Relaxed structures: Pn-3m Ag2O(110) on Fm-3m GeTe(110)

3 cells of Ag2O(110) on 4 of GeTe(110), with [1-11] along [1-10]; the film is strained by +2.6% and +2.6% in the plane and −5.4% along its normal. The learned potential PET-MAD placed the film on the substrate, for up to three pairs of terminations. DFT then relaxed up to 6 Å on each side of the interface, with the rest of the substrate held and the rest of the film rigid, and the same atoms of each slab alone.

The interface (84 Ag, 44 Ge, 42 O and 44 Te atoms), relaxed in r2SCAN+rVV10:
214
Lattice="8.4071 0 0 0 11.8895 0 0 0 57.6" pbc="T T F"
Te 0.003 2.885 7.079
Te 4.206 2.885 7.079
Te 0.003 8.83 7.079
Te 4.206 8.83 7.079
Ge 0.003 0.172 7.372
Ge 4.207 0.172 7.372
Ge 0.003 6.117 7.372
Ge 4.207 6.117 7.372
Ge 2.106 3.04 8.966
Ge 6.309 3.04 8.966
Ge 2.106 8.985 8.966
Ge 6.309 8.985 8.966
Te 2.105 5.878 9.209
Te 6.308 5.878 9.209
Te 2.105 11.822 9.209
Te 6.308 11.822 9.209
Te 0 2.919 11.409
Te 4.203 2.919 11.409
Te 0 8.864 11.409
Te 4.203 8.864 11.409
Ge 0.002 0.193 11.492
Ge 4.206 0.193 11.492
Ge 0.002 6.138 11.492
Ge 4.206 6.138 11.492
Te 2.102 0 13.445
Te 6.305 0 13.445
Ge 2.102 2.972 13.445
Ge 6.305 2.972 13.445
Te 2.102 5.945 13.445
Te 6.305 5.945 13.445
Ge 2.102 8.917 13.445
Ge 6.305 8.917 13.445
Ge 0 0 15.547
Ge 4.204 0 15.547
Te 0 2.972 15.547
Te 4.204 2.972 15.547
Ge 0 5.945 15.547
Ge 4.204 5.945 15.547
Te 0 8.917 15.547
Te 4.204 8.917 15.547
Te 2.102 0 17.649
Te 6.305 0 17.649
Ge 2.102 2.972 17.649
Ge 6.305 2.972 17.649
Te 2.102 5.945 17.649
Te 6.305 5.945 17.649
Ge 2.102 8.917 17.649
Ge 6.305 8.917 17.649
Ge 0 0 19.75
Ge 4.204 0 19.75
Te 0 2.972 19.75
Te 4.204 2.972 19.75
Ge 0 5.945 19.75
Ge 4.204 5.945 19.75
Te 0 8.917 19.75
Te 4.204 8.917 19.75
Te 2.102 0 21.852
Te 6.305 0 21.852
Ge 2.102 2.972 21.852
Ge 6.305 2.972 21.852
Te 2.102 5.945 21.852
Te 6.305 5.945 21.852
Ge 2.102 8.917 21.852
Ge 6.305 8.917 21.852
Ge 8.372 5.815 23.824
Ge 4.179 11.777 23.811
Te 4.19 2.976 23.916
Te 8.402 3.001 23.909
Te 8.403 8.936 23.923
Te 4.21 8.938 23.954
Ge 8.333 11.773 23.988
Ge 4.207 5.808 24.073
Te 6.331 -0.001 26.028
Te 2.136 5.913 26.032
Te 6.312 5.968 26.044
Ge 2.223 8.742 26.059
Te 2.11 11.844 26.097
Ge 6.414 3.041 26.211
Ge 6.24 8.922 26.215
Ge 2.307 2.845 26.29
Ge 8.377 11.57 27.792
Ge 4.191 6.021 27.892
Te 0.064 3.384 28.062
Te 0.014 8.889 28.134
Te 4.334 2.722 28.221
Te 4.163 8.799 28.158
Ge 3.955 11.751 28.52
Ag 2.896 4.514 29.616
Ag 7.911 1.354 29.678
Ge 8.24 5.835 29.742
O 1.517 6.234 29.752
Ag 6.49 7.961 29.979
O 3.16 11.756 30.172
O 5.9 3.819 30.81
Ag 2.291 1.649 31.012
O 4.438 7.663 30.982
Ag 2.242 8.026 31.03
Ag 0.05 9.794 30.974
O 7.293 11.664 31.007
Ag 5.053 5.681 31.107
Ag 5.207 11.715 31.055
O 1.587 3.593 31.277
Ag 7.912 3.727 31.299
Ag 2.593 10.713 31.996
Ag 5.143 2.809 32.384
Ag 8.285 7.481 32.353
Ag 5.217 8.837 32.457
Ag 7.981 0.95 32.554
Ag 2.479 4.845 32.635
O 7.421 6.136 33.821
Ag 2.477 8.07 33.94
O 6.076 10.008 33.932
Ag 8.159 10.027 33.925
O 1.837 10.057 33.858
O 0.337 2.223 33.997
Ag 5.361 6.122 34.03
O 3.285 6.164 34.026
Ag 5.234 11.877 34.011
O 4.448 1.879 34.083
Ag 2.393 2.037 34.052
Ag 8.098 4.2 34.114
Ag 8.081 1.081 35.544
Ag 5.276 3.073 35.55
Ag 2.476 5.045 35.544
Ag 8.078 7.036 35.55
Ag 5.279 9.008 35.544
Ag 2.474 10.999 35.55
O 7.325 0.031 37.13
Ag 5.273 0.102 37.128
O 3.222 0.172 37.131
Ag 2.47 2.082 37.134
O 1.72 3.994 37.13
O 6.024 4.136 37.131
Ag 8.075 4.065 37.128
Ag 5.273 6.045 37.134
Ag 2.47 8.028 37.128
O 4.523 7.957 37.13
O 0.42 8.099 37.131
Ag 8.075 10.009 37.134
Ag 8.078 1.091 38.712
Ag 5.279 3.063 38.707
Ag 2.474 5.054 38.712
Ag 8.081 7.026 38.707
Ag 5.276 9.017 38.712
Ag 2.476 10.989 38.707
Ag 5.273 0.101 40.296
O 4.523 2.012 40.293
Ag 2.47 2.083 40.291
O 0.42 2.154 40.294
Ag 8.075 4.064 40.296
Ag 5.273 6.047 40.291
O 7.325 5.975 40.293
O 3.222 6.117 40.294
Ag 2.47 8.027 40.296
O 1.72 9.938 40.293
Ag 8.075 10.01 40.291
O 6.024 10.08 40.294
Ag 8.081 1.081 41.869
Ag 5.276 3.073 41.875
Ag 2.476 5.045 41.869
Ag 8.078 7.036 41.875
Ag 5.279 9.008 41.869
Ag 2.474 10.999 41.875
O 7.325 0.031 43.455
Ag 5.273 0.102 43.453
O 3.222 0.172 43.457
Ag 2.47 2.082 43.459
O 1.72 3.994 43.455
O 6.024 4.136 43.457
Ag 8.075 4.065 43.453
Ag 5.273 6.045 43.459
Ag 2.47 8.028 43.453
O 4.523 7.957 43.455
O 0.42 8.099 43.457
Ag 8.075 10.009 43.459
Ag 8.078 1.091 45.037
Ag 5.279 3.063 45.032
Ag 2.474 5.054 45.037
Ag 8.081 7.026 45.032
Ag 5.276 9.017 45.037
Ag 2.476 10.989 45.032
Ag 5.295 0.145 46.627
Ag 2.503 2.119 46.626
O 0.428 2.169 46.597
Ag 8.097 4.108 46.627
O 3.231 6.132 46.597
Ag 5.306 6.082 46.626
Ag 2.493 8.071 46.627
Ag 8.108 10.045 46.626
O 6.033 10.095 46.597
O 4.581 2.097 46.708
O 7.383 6.06 46.708
O 1.779 10.023 46.708
Ag 7.945 0.892 48.024
Ag 2.34 4.855 48.024
Ag 5.143 8.818 48.024
Ag 5.383 3.237 48.258
Ag 8.185 7.2 48.258
Ag 2.58 11.163 48.258
Ag 5.377 0.473 49.693
Ag 2.753 2.31 49.699
Ag 8.179 4.436 49.693
Ag 5.556 6.273 49.699
Ag 2.574 8.399 49.693
Ag 8.358 10.236 49.699
O 3.352 0.373 49.792
O 6.154 4.336 49.792
O 0.549 8.3 49.792
O 7.415 0.179 49.983
O 1.81 4.142 49.983
O 4.612 8.105 49.983
Ag 0.22 1.921 50.5
Ag 3.022 5.885 50.5
Ag 5.825 9.848 50.5

The strained slab of Pn-3m Ag2O(110) alone (84 Ag and 42 O atoms), relaxed in r2SCAN+rVV10:
126
Lattice="8.4071 0 0 0 11.8895 0 0 0 33.6" pbc="T T F"
O 0.577 8.028 6.795
Ag 1.142 0.192 6.851
Ag 0.921 5.931 6.862
Ag 6.84 7.438 6.89
O 3.28 0.275 7.134
O 5.662 3.591 7.13
O 7.425 11.806 7.197
O 4.707 7.573 7.326
O 1.371 3.952 7.356
Ag 8.079 9.843 7.438
Ag 5.346 0.095 7.457
Ag 2.718 2.319 7.534
Ag 7.691 3.69 7.474
Ag 5.013 5.497 7.506
Ag 2.659 8.073 7.505
Ag 2.824 10.997 8.808
Ag 7.855 1.022 8.932
Ag 5.171 2.785 8.919
Ag 5.336 8.785 8.903
Ag 2.376 4.849 8.993
Ag 0.233 7.479 9.114
O 7.488 6.103 10.332
O 0.357 2.172 10.422
O 3.349 6.038 10.431
O 1.937 9.933 10.379
O 6.173 9.972 10.403
Ag 2.422 2.034 10.518
Ag 8.121 4.14 10.472
Ag 5.426 6.042 10.467
Ag 2.693 8.002 10.495
Ag 8.255 10.016 10.455
Ag 5.333 11.863 10.501
O 4.481 1.856 10.633
Ag 8.151 1.075 12.026
Ag 5.346 3.066 12.031
Ag 2.547 5.038 12.026
Ag 8.149 7.029 12.031
Ag 5.349 9.001 12.026
Ag 2.544 10.992 12.031
O 7.396 0.024 13.611
Ag 5.343 0.095 13.61
O 3.292 0.166 13.613
Ag 2.54 2.076 13.615
O 1.791 3.987 13.611
O 6.095 4.129 13.613
Ag 8.145 4.059 13.61
Ag 5.343 6.039 13.615
Ag 2.541 8.022 13.61
O 4.593 7.95 13.611
O 0.49 8.092 13.613
Ag 8.145 10.002 13.615
Ag 8.149 1.084 15.194
Ag 5.349 3.056 15.188
Ag 2.544 5.048 15.194
Ag 8.151 7.02 15.188
Ag 5.346 9.011 15.194
Ag 2.547 10.983 15.188
Ag 5.343 0.094 16.778
O 4.593 2.006 16.774
O 0.49 2.148 16.776
Ag 2.541 2.077 16.772
Ag 8.145 4.057 16.778
Ag 5.343 6.04 16.772
O 7.396 5.969 16.774
O 3.292 6.111 16.776
Ag 2.54 8.021 16.778
O 1.791 9.932 16.774
Ag 8.145 10.003 16.772
O 6.095 10.074 16.776
Ag 8.151 1.075 18.351
Ag 5.346 3.066 18.356
Ag 2.547 5.038 18.351
Ag 8.149 7.029 18.356
Ag 5.349 9.001 18.351
Ag 2.544 10.992 18.356
O 7.396 0.024 19.937
Ag 5.343 0.095 19.935
O 3.292 0.166 19.938
Ag 2.54 2.076 19.94
O 1.791 3.987 19.937
O 6.095 4.129 19.938
Ag 8.145 4.059 19.935
Ag 5.343 6.039 19.94
Ag 2.541 8.022 19.935
O 4.593 7.95 19.937
O 0.49 8.092 19.938
Ag 8.145 10.002 19.94
Ag 8.149 1.084 21.519
Ag 5.349 3.056 21.513
Ag 2.544 5.048 21.519
Ag 8.151 7.02 21.513
Ag 5.346 9.011 21.519
Ag 2.547 10.983 21.513
Ag 5.365 0.138 23.109
Ag 2.574 2.112 23.107
O 0.499 2.163 23.078
Ag 8.168 4.102 23.109
O 3.301 6.126 23.078
Ag 5.376 6.075 23.107
Ag 2.563 8.065 23.109
Ag 8.178 10.039 23.107
O 6.104 10.089 23.078
O 4.651 2.09 23.189
O 7.454 6.053 23.189
O 1.849 10.016 23.189
Ag 8.015 0.885 24.506
Ag 2.411 4.849 24.506
Ag 5.213 8.812 24.506
Ag 5.453 3.231 24.74
Ag 8.255 7.194 24.74
Ag 2.651 11.157 24.74
Ag 5.447 0.466 26.174
Ag 2.823 2.304 26.181
Ag 8.249 4.429 26.174
Ag 5.626 6.267 26.181
Ag 2.645 8.392 26.174
Ag 0.021 10.23 26.181
O 3.422 0.367 26.273
O 6.224 4.33 26.273
O 0.62 8.293 26.273
O 7.485 0.173 26.465
O 1.881 4.136 26.465
O 4.683 8.099 26.465
Ag 0.29 1.915 26.982
Ag 3.093 5.878 26.982
Ag 5.895 9.841 26.982
